Relaxed point defects in In2SiO5 (P21/c)

Each is one defect in a periodic cell, named by the atoms that it adds and removes. Nearby atoms may have rearranged, and its site needn't be the most stable one. Unless it was free, the lattice is the bulk crystal's, which may come from another functional.

In in place of one O atom (In33O79Si16, charge +5), loosely relaxed in r2SCAN:
128
Lattice="7.533 -6.5627 6.6817 7.533 6.5627 6.6817 -2.6108 0 12.6894" pbc="T T T"
In 0.634 0.78 3.241
O 2.694 -2.274 3.273
O 2.68 0.834 3.89
In 3.634 -0.888 4.69
In 3.517 2.376 4.986
O 5.729 -0.26 5.158
O 0.06 0.503 5.309
O 4.129 -2.485 5.978
O 2.083 -0.944 6.425
Si 0.469 -0.653 6.406
Si 5.789 0.657 6.53
O 6.706 1.992 6.533
In 6.248 4.208 6.521
In 6.159 -2.433 6.557
O 6.697 -4.561 6.653
O 4.184 1.121 6.655
O 6.192 -0.514 7.597
O 0.393 0.308 7.8
In 2.993 -2.39 7.946
In 2.549 0.849 8.134
O 5.214 3.656 8.29
O 5.215 -2.875 8.485
O 8.332 2.694 8.872
Si 8.838 -1.951 9.004
O 3.487 -0.74 9.086
O 8.212 -3.537 9.289
O 3.423 2.347 9.442
O 1.411 -2.257 9.61
In 5.519 -0.824 9.632
Si 5.061 2.674 9.587
O 6.098 -5.303 9.69
In -0.685 0.824 9.727
O 5.955 1.322 9.701
Si 5.247 -3.922 9.778
O 7.688 -1.081 9.888
O 7.701 5.208 9.934
Si 8.635 3.886 9.973
O 10.01 -2.246 10.236
O 1.394 0.772 10.209
In 8.069 1.048 10.194
O 10.198 0.818 10.609
O 5.379 3.766 10.756
O 5.846 -2.887 10.94
In 2.328 -0.88 11.081
O 8.54 2.951 11.349
In 8.145 -2.629 11.402
In 11.213 -0.829 11.431
In 1.88 2.381 11.403
O 4.554 -0.413 11.536
O -1.264 0.418 11.698
In 10.751 2.408 11.844
O 13.331 -0.264 11.851
O 7.513 0.511 12.172
O 2.966 3.952 12.172
O 2.834 -2.512 12.304
O 11.7 -2.477 12.618
O 0.741 -0.999 12.839
Si -0.865 -0.666 12.842
O 2.87 0.986 12.848
In 4.99 4.139 12.825
O 5.237 -4.602 12.92
In 4.859 -2.381 12.913
O 9.424 -1.179 12.875
Si 4.494 0.626 12.853
O 5.394 1.974 12.872
O 7.046 -1.991 13.134
O 7.095 4.582 13.096
O 9.308 -3.937 13.162
Si 13.304 0.649 13.234
In 7.514 2.429 13.232
Si 7.95 -0.58 13.282
O 11.695 1.023 13.308
In 7.234 -4.486 13.46
O 0.721 2.552 13.515
O 9.585 2.516 13.807
O 4.857 -0.472 14.015
O -0.947 0.407 14.128
In 1.682 -2.425 14.284
O 13.713 -0.475 14.326
In 10.464 -2.468 14.47
In 1.315 0.867 14.573
O 8.058 0.235 14.652
O 3.987 3.557 14.689
O 3.867 -2.938 14.786
In 10.183 0.988 15.089
O 6.992 2.762 15.241
O 6.836 -3.774 15.332
O 2.203 -0.778 15.442
O 11.015 -0.821 15.662
O 2.304 2.242 16.039
O 4.737 -5.284 16.092
Si 3.858 -3.911 16.131
In 4.27 -0.869 16.066
Si 3.916 2.632 16.057
O 8.903 -2.358 16.2
O 4.816 1.283 16.171
In 13.084 -0.92 16.328
Si 7.351 3.907 16.345
O 6.421 5.239 16.299
Si 7.295 -2.64 16.412
O 6.417 -1.268 16.444
In 6.916 0.892 16.43
O 11.168 2.316 16.581
O 8.987 0.791 16.983
O 4.177 3.789 17.178
O 4.248 -2.779 17.265
In 9.936 -0.981 17.603
O 7.3 2.937 17.699
O 7.262 -3.594 17.763
O 11.968 -0.288 18.161
In 9.453 2.352 18.242
O 6.354 0.449 18.622
O 8.371 -1.28 19.094
In 6.207 -4.31 19.515
Si 6.899 -0.792 19.455
In 6.193 2.453 19.477
O 5.761 4.565 19.546
Si 11.899 0.577 19.563
O 10.317 0.961 19.723
O 5.891 -2.119 19.917
O 8.229 2.439 20.203
O 12.349 -0.542 20.653
In 9.488 -2.432 20.758
O 7.005 -0.459 21.078
In 8.897 0.917 21.46
O 9.71 -0.895 22.125
In 11.819 -0.903 22.731
O 9.784 2.272 22.905

In in place of one O atom (In33O79Si16, charge +2, atomic moments summing to 0.8 μB), loosely relaxed in r2SCAN:
128
Lattice="7.533 -6.5627 6.6817 7.533 6.5627 6.6817 -2.6108 0 12.6894" pbc="T T T"
O 1.541 0.503 1.491
O 2.661 -2.207 3.272
In 0.47 0.862 3.394
O 2.544 0.931 4.078
In 3.614 -0.776 4.696
O 5.844 -0.341 5.265
O -0.09 0.355 5.343
In 3.319 2.467 5.327
O 4.103 -2.433 5.895
In 6.162 -2.299 6.487
O 2.025 -0.922 6.525
Si 0.377 -0.668 6.486
O 6.589 -4.519 6.561
Si 5.82 0.67 6.581
O 6.708 2.024 6.563
In 6.32 4.247 6.556
O 4.205 1.01 6.659
O 1.996 2.518 7.045
O 6.197 -0.443 7.706
O 0.268 0.371 7.767
In 2.996 -2.405 7.942
In 2.53 0.783 8.138
O 5.17 -2.917 8.331
O 5.4 3.698 8.413
O 8.536 -3.684 8.868
O 8.337 2.742 8.859
O 3.531 -0.759 9.182
O 3.572 2.345 9.442
O 1.34 -2.176 9.518
O 5.966 -5.274 9.601
Si 5.062 -3.935 9.646
In -0.707 0.834 9.622
In 5.617 -0.951 9.675
Si 5.203 2.671 9.666
O 6.045 1.305 9.78
O 7.67 5.226 9.914
O 7.71 -1.296 10.015
In 8.181 0.874 10.005
Si 8.609 3.911 9.97
O 1.376 0.812 10.088
Si 8.493 -2.678 10.197
O 10.11 -2.501 10.534
O 10.271 0.796 10.614
O 5.406 -2.878 10.802
O 5.379 3.753 10.87
In 2.268 -0.863 10.981
In 2.074 2.551 10.982
O 8.013 -3.758 11.29
O 8.563 2.977 11.33
In 11.161 -0.845 11.534
O 5.07 -0.522 11.653
O -1.137 0.539 11.707
O 13.33 -0.241 11.834
In 10.714 2.45 11.789
O 7.729 0.487 12.072
O 3.099 1.015 12.142
O 2.824 -2.425 12.255
Si 4.66 0.646 12.66
In 4.914 -2.421 12.819
O 11.772 -2.403 12.796
O 0.795 -0.906 12.92
Si -0.837 -0.53 12.918
O 5.493 1.983 12.893
In 4.956 4.103 12.93
O 5.34 -4.618 13.001
O 9.554 -1.054 13.219
Si 7.958 -0.648 13.219
Si 13.258 0.669 13.208
O 11.646 1.008 13.24
In 7.572 2.377 13.192
O 7.064 4.52 13.2
In 7.426 -4.224 13.259
O 6.987 -1.952 13.276
O 9.595 2.526 13.765
O 4.303 -0.239 14.001
In 2.195 0.451 14.029
O 13.673 -0.435 14.312
In 1.676 -2.554 14.413
O 7.877 0.346 14.542
In 10.571 -2.432 14.641
O 3.977 -2.899 14.693
O 3.785 3.388 14.716
In 10.061 0.857 14.932
In 0.469 2.13 15.044
O 6.93 2.796 15.231
O 6.946 -3.773 15.36
O 2.256 -0.932 15.598
O 11.03 -0.772 15.791
O 4.711 -5.289 16.036
Si 3.866 -3.907 16.001
In 4.329 -0.901 16.158
O 4.756 1.277 16.208
Si 3.812 2.61 16.187
O 8.948 -2.279 16.327
O 10.98 2.314 16.337
Si 7.286 3.955 16.311
O 6.35 5.282 16.278
Si 7.323 -2.62 16.435
O 6.43 -1.269 16.356
In 13.093 -0.922 16.362
In 6.875 0.943 16.387
O 2.27 2.179 16.509
O 8.927 0.825 16.94
O 4.246 -2.851 17.186
O 4.244 3.827 17.192
O 7.311 3.053 17.697
In 9.924 -0.787 17.763
O 7.408 -3.499 17.863
O 12.041 -0.264 18.179
In 9.44 2.432 18.155
O 6.323 0.541 18.441
O 10.436 -2.531 18.866
O 8.282 -1.008 19.331
In 6.022 -4.128 19.357
O 5.713 -1.964 19.419
Si 6.675 -0.647 19.5
In 6.223 2.448 19.489
O 5.839 4.659 19.545
Si 11.972 0.607 19.57
O 10.368 1.003 19.605
O 8.273 2.47 20.109
In 9.344 -2.347 20.69
O 12.23 -0.59 20.666
O 6.689 0.17 20.926
In 8.769 0.829 21.322
O 9.649 -0.867 22.141
In 11.739 -0.885 22.741
O 9.76 2.355 22.661

In in place of one O atom (In33O79Si16, charge +4, atomic moments summing to 0.8 μB), loosely relaxed in r2SCAN:
128
Lattice="7.533 -6.5627 6.6817 7.533 6.5627 6.6817 -2.6108 0 12.6894" pbc="T T T"
O 2.7 -2.253 3.26
In 0.638 0.801 3.251
O 2.664 0.852 3.926
In 3.642 -0.868 4.712
In 3.457 2.354 5.094
O 5.82 -0.329 5.176
O 0.068 0.462 5.311
O 4.13 -2.485 5.94
O 2.061 -0.97 6.432
Si 0.451 -0.665 6.44
In 6.164 -2.437 6.533
Si 5.827 0.625 6.526
In 6.23 4.19 6.547
O 6.669 -4.581 6.609
O 4.221 1.017 6.617
O 6.719 1.98 6.553
O 1.993 2.475 6.915
O 6.199 -0.528 7.621
O 0.335 0.299 7.807
In 2.967 -2.369 7.904
In 2.557 0.891 8.226
O 5.16 3.609 8.327
O 5.143 -2.915 8.402
Si 8.829 -1.929 8.905
O 8.344 2.711 8.855
O 8.229 -3.54 8.986
O 3.475 -0.743 9.089
O 1.408 -2.243 9.578
In 5.49 -0.789 9.635
O 6.101 -5.252 9.694
Si 5.173 -3.916 9.716
In -0.695 0.843 9.713
O 6.005 1.33 9.73
O 3.48 2.281 9.672
Si 5.084 2.671 9.675
O 7.661 -1.118 9.827
O 7.71 5.221 9.907
Si 8.644 3.899 9.962
O 9.972 -2.255 10.136
O 1.376 0.767 10.23
In 8.105 1.032 10.153
O 10.206 0.806 10.595
O 5.69 -2.81 10.849
O 5.453 3.791 10.799
In 2.315 -0.889 11.08
In 7.919 -2.751 11.221
O 8.552 2.957 11.329
In 11.157 -0.884 11.404
In 1.906 2.387 11.413
O 4.519 -0.379 11.542
O -1.264 0.439 11.707
In 10.751 2.397 11.836
O 13.303 -0.291 11.851
O 7.578 0.498 12.133
O 2.976 3.98 12.203
O 2.839 -2.516 12.295
O 11.707 -2.489 12.613
O 0.736 -1.023 12.808
Si -0.861 -0.652 12.841
O 5.313 -4.592 12.93
In 4.86 -2.404 12.93
O 9.464 -1.229 12.918
Si 4.474 0.625 12.873
O 2.862 1.009 12.902
O 5.4 1.959 12.886
In 4.99 4.134 12.868
O 7.017 -1.966 13.093
O 7.088 4.558 13.122
Si 7.984 -0.617 13.237
Si 13.276 0.633 13.222
In 7.517 2.409 13.205
O 11.669 1.009 13.304
In 7.378 -4.431 13.422
O 0.734 2.564 13.507
O 9.577 2.514 13.787
O 4.837 -0.488 14.021
O -0.914 0.391 14.15
In 1.672 -2.399 14.278
O 13.673 -0.484 14.335
In 10.496 -2.444 14.534
O 8.054 0.22 14.61
In 1.319 0.911 14.618
O 3.955 3.545 14.72
O 3.837 -2.951 14.778
In 10.155 0.971 15.059
O 6.998 2.76 15.232
O 6.864 -3.753 15.312
O 2.197 -0.758 15.459
O 11.034 -0.798 15.7
O 4.73 -5.292 16.081
Si 3.85 -3.923 16.125
In 4.282 -0.885 16.065
O 2.287 2.23 16.123
Si 3.893 2.625 16.093
O 4.807 1.281 16.164
O 8.928 -2.357 16.265
Si 7.351 3.917 16.329
O 6.411 5.241 16.304
Si 7.312 -2.645 16.425
In 13.101 -0.896 16.363
In 6.913 0.894 16.391
O 6.434 -1.268 16.456
O 11.118 2.283 16.556
O 8.972 0.789 16.971
O 4.264 -2.799 17.245
O 4.198 3.778 17.205
In 9.956 -0.952 17.634
O 7.319 2.969 17.693
O 7.259 -3.604 17.769
O 11.997 -0.258 18.171
In 9.449 2.352 18.231
O 6.384 0.518 18.568
O 8.392 -1.214 19.114
Si 6.904 -0.727 19.406
In 6.19 -4.29 19.544
In 6.205 2.491 19.459
O 5.745 4.589 19.547
Si 11.945 0.605 19.576
O 10.359 1.002 19.722
O 5.889 -2.028 19.795
O 8.238 2.448 20.196
O 12.335 -0.543 20.664
In 9.468 -2.418 20.772
O 6.963 -0.387 21.036
In 8.908 0.923 21.446
O 9.704 -0.884 22.126
In 11.813 -0.91 22.751
O 9.78 2.259 22.912

In in place of one Si atom (In33O80Si15, charge -1), loosely relaxed in r2SCAN:
128
Lattice="7.533 -6.5627 6.6817 7.533 6.5627 6.6817 -2.6108 0 12.6894" pbc="T T T"
O 2.741 -2.277 3.275
In 0.671 0.844 3.344
O 2.749 0.741 3.915
In 3.688 -0.879 4.733
In 3.174 2.467 5.036
O 5.812 -0.274 5.162
O 0.018 0.378 5.371
O 4.186 -2.506 5.928
O 6.633 -4.58 6.362
O 2.048 -1.076 6.417
Si 0.454 -0.685 6.501
Si 5.738 0.652 6.525
In 6.242 -2.414 6.561
O 4.144 1.056 6.577
O 6.687 1.972 6.601
In 6.237 4.18 6.557
O 2.039 2.543 7.109
O 6.045 -0.508 7.631
O 0.445 0.277 7.846
In 3.021 -2.41 7.901
O 5.158 -3.034 8.335
In 2.572 0.926 8.276
O 5.18 3.691 8.396
O 8.099 -4.165 8.621
O 8.313 2.821 8.853
O 3.475 -0.76 9.084
O 1.403 -2.283 9.612
In -0.648 0.873 9.619
Si 5.092 -3.908 9.735
In 8.51 -2.525 9.67
In 5.486 -0.737 9.724
O 6.003 1.413 9.738
Si 5.087 2.732 9.733
O 3.489 2.335 9.755
O 5.967 -5.259 9.853
O 7.719 5.263 9.938
O 10.539 -2.409 10.022
In 8.152 1.035 10.038
Si 8.665 3.95 9.977
O 7.49 -0.905 10.059
O 1.403 0.797 10.272
O 10.25 0.783 10.612
O 5.438 -2.726 10.805
O 5.446 3.842 10.867
In 2.33 -0.898 11.066
O 8.57 -3.854 11.305
O 8.578 2.994 11.327
In 11.216 -0.892 11.411
O 4.418 -0.219 11.521
In 1.891 2.411 11.488
O -1.185 0.423 11.698
In 10.758 2.404 11.806
O 13.348 -0.371 11.886
O 7.656 0.589 12.144
O 2.918 -2.514 12.28
O 0.762 -1.178 12.617
O 11.719 -2.512 12.655
Si -0.801 -0.725 12.797
O 5.401 -4.569 12.902
In 4.962 -2.393 12.893
Si 4.433 0.676 12.904
O 5.361 2.007 12.925
In 4.926 4.199 12.914
O 2.837 1.061 13.007
In 7.536 -4.199 13.104
O 7.076 -1.964 13.095
O 9.589 -1.045 13.054
Si 8.001 -0.629 13.167
Si 13.287 0.637 13.199
In 7.514 2.427 13.18
O 7.054 4.545 13.204
O 11.679 0.99 13.269
O 0.716 2.516 13.435
O 9.588 2.507 13.771
O 4.827 -0.483 13.982
In 1.733 -2.4 14.231
O -0.728 0.107 14.195
O 13.698 -0.425 14.36
In 10.539 -2.379 14.578
O 8.009 0.223 14.583
O 3.899 -2.975 14.73
In 1.264 0.9 14.663
O 3.889 3.607 14.743
In 10.099 0.893 14.985
O 7.004 -3.781 15.179
O 7.011 2.747 15.227
O 2.24 -0.793 15.415
O 11.039 -0.762 15.796
In 4.283 -0.869 16.048
O 4.765 -5.246 16.13
Si 3.846 -3.901 16.1
O 4.798 1.292 16.082
O 2.288 2.171 16.127
Si 3.854 2.619 16.077
Si 7.329 -2.653 16.309
O 8.931 -2.274 16.327
O 6.409 -1.316 16.288
Si 7.337 3.89 16.34
O 6.42 5.233 16.301
In 13.113 -0.833 16.412
In 6.899 0.85 16.353
O 11.008 2.302 16.445
O 8.938 0.772 16.995
O 4.204 -2.737 17.195
O 4.194 3.747 17.201
O 7.236 -3.608 17.66
O 7.275 2.929 17.684
In 9.884 -0.892 17.78
In 9.456 2.411 18.16
O 12.005 -0.313 18.254
O 6.299 0.436 18.404
O 10.401 -2.515 18.989
In 6.2 -4.265 19.402
O 8.295 -1.045 19.445
Si 6.709 -0.643 19.549
In 6.207 2.371 19.497
O 5.749 4.543 19.454
Si 12.005 0.661 19.591
O 5.784 -1.991 19.699
O 10.413 1.067 19.658
O 8.279 2.516 20.123
O 12.399 -0.455 20.715
O 6.685 0.309 20.89
In 9.266 -2.408 20.961
In 8.816 0.922 21.344
O 9.818 -0.709 22.084
In 11.829 -0.898 22.76
O 9.776 2.282 22.831
